Relaxed structures from a DFT study of CHC adsorbed on Si-terminated hexagonal MoSi2(10-11)

They can include metastable forms and reference structures, such as a clean host or a free molecule. Learned potentials proposed many of the starting structures, and made any amorphous part.

A slab (C2HMo18Si42), relaxed in rev-vdW-DF2 with the first 27 atoms held:
63
Lattice="10.3614 0 0 -1.1248 10.3002 0 0 0 22.5" pbc="T T F"
Si 4.466 0.665 6
Si 9.451 2.389 6.018
Si 7.545 4.098 6
Si 2.169 5.822 6.018
Si 0.262 7.532 6
Si 5.248 9.255 6.018
Si 1.502 1.751 6.596
Si 4.58 5.184 6.596
Si 7.659 8.617 6.596
Si 7.383 1.099 7.139
Mo 5.476 2.832 7.148
Si 0.1 4.532 7.139
Mo 8.555 6.265 7.148
Si 3.179 7.965 7.139
Mo 1.273 9.699 7.148
Mo 9.818 0.487 7.717
Mo 2.536 3.92 7.717
Mo 5.614 7.354 7.717
Si 3.408 1.566 8.296
Mo 8.417 3.292 8.287
Si 6.487 4.999 8.296
Mo 1.134 6.726 8.287
Si -0.796 8.433 8.296
Mo 4.213 10.159 8.287
Si 0.491 2.657 8.839
Si 3.57 6.09 8.839
Si 6.649 9.524 8.839
Si 1.391 0.374 9.386
Si 6.359 2.1 9.416
Si 4.484 3.8 9.358
Si 9.433 5.536 9.418
Si 7.546 7.235 9.352
Si 2.146 8.991 9.434
Si 8.747 1.48 10.055
Si 1.459 4.919 10.116
Si 4.537 8.337 10.086
Mo 2.354 2.569 10.488
Mo 5.394 5.986 10.517
Mo 8.516 9.426 10.469
Si 4.289 0.812 10.6
Si 7.363 4.267 10.583
Si 0.062 7.678 10.611
Mo 6.713 0.166 11.145
Mo 2.469 7.07 11.126
Mo 9.799 3.609 11.206
Mo 5.306 3.021 11.603
Mo 8.321 6.499 11.587
Mo 1.076 9.943 11.64
Si 3.424 4.597 11.75
Si 6.507 8.158 11.748
Si 0.212 1.174 11.785
Si 7.69 2.371 12.236
Si 0.203 5.757 12.346
Si 3.522 9.226 12.297
Si 3.346 1.735 12.829
Si 6.395 5.156 12.806
Si 9.324 8.599 12.834
Si 1.323 3.058 12.875
Si 7.559 10.261 12.866
C 2.935 5.859 13.019
Si 4.513 6.895 12.963
C 1.665 6.422 13.26
H 1.568 7.262 13.959

A slab (C2HMo18Si42), relaxed in rev-vdW-DF2 with the first 27 atoms held:
63
Lattice="10.3614 0 0 -1.1248 10.3002 0 0 0 22.5" pbc="T T F"
Si 4.466 0.665 6
Si 9.451 2.389 6.018
Si 7.545 4.098 6
Si 2.169 5.822 6.018
Si 0.262 7.532 6
Si 5.248 9.255 6.018
Si 1.502 1.751 6.596
Si 4.58 5.184 6.596
Si 7.659 8.617 6.596
Si 7.383 1.099 7.139
Mo 5.476 2.832 7.148
Si 0.1 4.532 7.139
Mo 8.555 6.265 7.148
Si 3.179 7.965 7.139
Mo 1.273 9.699 7.148
Mo 9.818 0.487 7.717
Mo 2.536 3.92 7.717
Mo 5.614 7.354 7.717
Si 3.408 1.566 8.296
Mo 8.417 3.292 8.287
Si 6.487 4.999 8.296
Mo 1.134 6.726 8.287
Si -0.796 8.433 8.296
Mo 4.213 10.159 8.287
Si 0.491 2.657 8.839
Si 3.57 6.09 8.839
Si 6.649 9.524 8.839
Si 1.404 0.364 9.364
Si 6.349 2.116 9.427
Si 4.465 3.802 9.376
Si 9.432 5.543 9.436
Si 7.548 7.228 9.387
Si 2.163 8.974 9.42
Si 8.739 1.461 10.008
Si 4.559 8.329 10.046
Si 1.487 4.918 10.091
Mo 5.448 5.976 10.47
Mo 8.505 9.433 10.479
Si 4.276 0.833 10.578
Mo 2.29 2.551 10.563
Si 0.083 7.698 10.588
Si 7.374 4.236 10.666
Mo 9.817 3.618 11.134
Mo 2.517 7.064 11.126
Mo 6.71 0.153 11.156
Mo 5.271 3.048 11.624
Mo 8.362 6.507 11.646
Mo 1.068 9.909 11.624
Si 0.257 1.175 11.713
Si 3.457 4.742 11.819
Si 6.391 8.046 11.801
Si 3.478 9.241 12.216
Si 7.561 2.206 12.312
Si 0.449 5.882 12.268
Si 3.318 1.7 12.807
Si 6.271 5.187 12.847
Si -0.928 8.639 12.831
C 9.375 2.138 12.887
Si 1.464 3.614 12.911
Si 4.507 6.857 12.861
Si 7.478 10.085 12.851
C -0.286 3.215 13.47
H 9.578 3.917 14.152
